Relaxed surfaces of Pd5Cd12Au6Rh2Hg2 (Cmmm)

Miller indices refer to the conventional cell with roughly a = 3.1 Å, b = 99.1 Å, c = 3.1 Å. A slab's termination, or an adsorbate's site, needn't be the most stable one. Unless it was free, the lattice is the bulk crystal's, which may come from another functional.

A (010) slab (6 Au, 12 Cd, 2 Hg, 5 Pd and 2 Rh atoms), relaxed in RPBE:
27
Lattice="3.2207 0 0 0 3.1909 0 0 0 62.4126" pbc="T T F"
Hg 0 1.595 7.243
Rh 1.61 0 8.933
Cd 0 1.595 10.635
Au 1.61 0 12.593
Cd 0 1.595 14.541
Pd 1.61 0 16.317
Cd 0 1.595 18.083
Au 1.61 0 20.034
Cd 0 1.595 21.986
Pd 1.61 0 23.759
Cd 0 1.595 25.529
Au 1.61 0 27.484
Cd 0 1.595 29.435
Pd 1.61 0 31.206
Cd 0 1.595 32.978
Au 1.61 0 34.929
Cd 0 1.595 36.883
Pd 1.61 0 38.654
Cd 0 1.595 40.427
Au 1.61 0 42.378
Cd 0 1.595 44.329
Pd 1.61 0 46.096
Cd 0 1.595 47.872
Au 1.61 0 49.82
Cd 0 1.595 51.777
Rh 1.61 0 53.48
Hg 0 1.595 55.17

A (010) slab with O added as an adsorbate (24 Au, 48 Cd, 8 Hg, 1 O, 20 Pd and 8 Rh atoms), relaxed in RPBE with the first 100 atoms held:
109
Lattice="-6.4414 0 0 -3.2207 -6.3817 0 0 0 62.4126" pbc="T T F"
Hg -6.441 -4.786 5.993
Hg -3.221 -4.786 5.993
Hg -6.441 -1.595 5.993
Hg -3.221 -1.595 5.993
Rh -4.831 -3.191 7.683
Rh -1.61 -3.191 7.683
Rh -4.831 0 7.683
Rh -1.61 0 7.683
Cd -6.441 -4.786 9.385
Cd -3.221 -4.786 9.385
Cd -6.441 -1.595 9.385
Cd -3.221 -1.595 9.385
Au -4.831 -3.191 11.343
Au -1.61 -3.191 11.343
Au -4.831 0 11.343
Au -1.61 0 11.343
Cd -6.441 -4.786 13.291
Cd -3.221 -4.786 13.291
Cd -6.441 -1.595 13.291
Cd -3.221 -1.595 13.291
Pd -4.831 -3.191 15.067
Pd -1.61 -3.191 15.067
Pd -4.831 0 15.067
Pd -1.61 0 15.067
Cd -6.441 -4.786 16.833
Cd -3.221 -4.786 16.833
Cd -6.441 -1.595 16.833
Cd -3.221 -1.595 16.833
Au -4.831 -3.191 18.784
Au -1.61 -3.191 18.784
Au -4.831 0 18.784
Au -1.61 0 18.784
Cd -6.441 -4.786 20.736
Cd -3.221 -4.786 20.736
Cd -6.441 -1.595 20.736
Cd -3.221 -1.595 20.736
Pd -4.831 -3.191 22.509
Pd -1.61 -3.191 22.509
Pd -4.831 0 22.509
Pd -1.61 0 22.509
Cd -6.441 -4.786 24.279
Cd -3.221 -4.786 24.279
Cd -6.441 -1.595 24.279
Cd -3.221 -1.595 24.279
Au -4.831 -3.191 26.234
Au -1.61 -3.191 26.234
Au -4.831 0 26.234
Au -1.61 0 26.234
Cd -6.441 -4.786 28.185
Cd -3.221 -4.786 28.185
Cd -6.441 -1.595 28.185
Cd -3.221 -1.595 28.185
Pd -4.831 -3.191 29.956
Pd -1.61 -3.191 29.956
Pd -4.831 0 29.956
Pd -1.61 0 29.956
Cd -6.441 -4.786 31.728
Cd -3.221 -4.786 31.728
Cd -6.441 -1.595 31.728
Cd -3.221 -1.595 31.728
Au -4.831 -3.191 33.679
Au -1.61 -3.191 33.679
Au -4.831 0 33.679
Au -1.61 0 33.679
Cd -6.441 -4.786 35.633
Cd -3.221 -4.786 35.633
Cd -6.441 -1.595 35.633
Cd -3.221 -1.595 35.633
Pd -4.831 -3.191 37.404
Pd -1.61 -3.191 37.404
Pd -4.831 0 37.404
Pd -1.61 0 37.404
Cd -6.441 -4.786 39.177
Cd -3.221 -4.786 39.177
Cd -6.441 -1.595 39.177
Cd -3.221 -1.595 39.177
Au -4.831 -3.191 41.128
Au -1.61 -3.191 41.128
Au -4.831 0 41.128
Au -1.61 0 41.128
Cd -6.441 -4.786 43.079
Cd -3.221 -4.786 43.079
Cd -6.441 -1.595 43.079
Cd -3.221 -1.595 43.079
Pd -4.831 -3.191 44.846
Pd -1.61 -3.191 44.846
Pd -4.831 0 44.846
Pd -1.61 0 44.846
Cd -6.441 -4.786 46.622
Cd -3.221 -4.786 46.622
Cd -6.441 -1.595 46.622
Cd -3.221 -1.595 46.622
Au -4.831 -3.191 48.57
Au -1.61 -3.191 48.57
Au -4.831 0 48.57
Au -1.61 0 48.57
Cd -6.441 -4.786 50.527
Cd -3.221 -4.786 50.527
Cd -6.441 -1.595 50.527
Cd -3.221 -1.595 50.527
Rh -8.052 -6.375 52.15
Rh -8.052 -3.198 52.15
Rh -4.831 -6.293 52.287
Rh -4.831 -3.28 52.287
Hg -6.441 -1.595 53.848
Hg -3.221 -1.595 53.848
Hg -6.424 -4.786 54.068
Hg -3.238 -4.786 54.068
O -8.052 -4.786 55.438

A (010) slab with O2H added as an adsorbate (24 Au, 48 Cd, 1 H, 8 Hg, 2 O, 20 Pd and 8 Rh atoms), relaxed in RPBE with the first 100 atoms held:
111
Lattice="-6.4414 0 0 -3.2207 -6.3817 0 0 0 62.4126" pbc="T T F"
Hg -6.441 -4.786 5.993
Hg -3.221 -4.786 5.993
Hg -6.441 -1.595 5.993
Hg -3.221 -1.595 5.993
Rh -4.831 -3.191 7.683
Rh -1.61 -3.191 7.683
Rh -4.831 0 7.683
Rh -1.61 0 7.683
Cd -6.441 -4.786 9.385
Cd -3.221 -4.786 9.385
Cd -6.441 -1.595 9.385
Cd -3.221 -1.595 9.385
Au -4.831 -3.191 11.343
Au -1.61 -3.191 11.343
Au -4.831 0 11.343
Au -1.61 0 11.343
Cd -6.441 -4.786 13.291
Cd -3.221 -4.786 13.291
Cd -6.441 -1.595 13.291
Cd -3.221 -1.595 13.291
Pd -4.831 -3.191 15.067
Pd -1.61 -3.191 15.067
Pd -4.831 0 15.067
Pd -1.61 0 15.067
Cd -6.441 -4.786 16.833
Cd -3.221 -4.786 16.833
Cd -6.441 -1.595 16.833
Cd -3.221 -1.595 16.833
Au -4.831 -3.191 18.784
Au -1.61 -3.191 18.784
Au -4.831 0 18.784
Au -1.61 0 18.784
Cd -6.441 -4.786 20.736
Cd -3.221 -4.786 20.736
Cd -6.441 -1.595 20.736
Cd -3.221 -1.595 20.736
Pd -4.831 -3.191 22.509
Pd -1.61 -3.191 22.509
Pd -4.831 0 22.509
Pd -1.61 0 22.509
Cd -6.441 -4.786 24.279
Cd -3.221 -4.786 24.279
Cd -6.441 -1.595 24.279
Cd -3.221 -1.595 24.279
Au -4.831 -3.191 26.234
Au -1.61 -3.191 26.234
Au -4.831 0 26.234
Au -1.61 0 26.234
Cd -6.441 -4.786 28.185
Cd -3.221 -4.786 28.185
Cd -6.441 -1.595 28.185
Cd -3.221 -1.595 28.185
Pd -4.831 -3.191 29.956
Pd -1.61 -3.191 29.956
Pd -4.831 0 29.956
Pd -1.61 0 29.956
Cd -6.441 -4.786 31.728
Cd -3.221 -4.786 31.728
Cd -6.441 -1.595 31.728
Cd -3.221 -1.595 31.728
Au -4.831 -3.191 33.679
Au -1.61 -3.191 33.679
Au -4.831 0 33.679
Au -1.61 0 33.679
Cd -6.441 -4.786 35.633
Cd -3.221 -4.786 35.633
Cd -6.441 -1.595 35.633
Cd -3.221 -1.595 35.633
Pd -4.831 -3.191 37.404
Pd -1.61 -3.191 37.404
Pd -4.831 0 37.404
Pd -1.61 0 37.404
Cd -6.441 -4.786 39.177
Cd -3.221 -4.786 39.177
Cd -6.441 -1.595 39.177
Cd -3.221 -1.595 39.177
Au -4.831 -3.191 41.128
Au -1.61 -3.191 41.128
Au -4.831 0 41.128
Au -1.61 0 41.128
Cd -6.441 -4.786 43.079
Cd -3.221 -4.786 43.079
Cd -6.441 -1.595 43.079
Cd -3.221 -1.595 43.079
Pd -4.831 -3.191 44.846
Pd -1.61 -3.191 44.846
Pd -4.831 0 44.846
Pd -1.61 0 44.846
Cd -6.441 -4.786 46.622
Cd -3.221 -4.786 46.622
Cd -6.441 -1.595 46.622
Cd -3.221 -1.595 46.622
Au -4.831 -3.191 48.57
Au -1.61 -3.191 48.57
Au -4.831 0 48.57
Au -1.61 0 48.57
Cd -6.441 -4.786 50.527
Cd -3.221 -4.786 50.527
Cd -6.441 -1.595 50.527
Cd -3.221 -1.595 50.527
Rh -4.831 -6.366 52.192
Rh -8.052 -3.231 52.248
Rh -4.831 -3.209 52.187
Rh -8.052 -6.335 52.255
Hg -6.44 -1.597 53.871
Hg -3.223 -1.597 53.871
Hg -6.465 -4.787 53.995
Hg -3.197 -4.787 53.995
O -4.831 -4.687 55.755
O -4.831 -5.879 56.626
H -4.831 -5.438 57.496
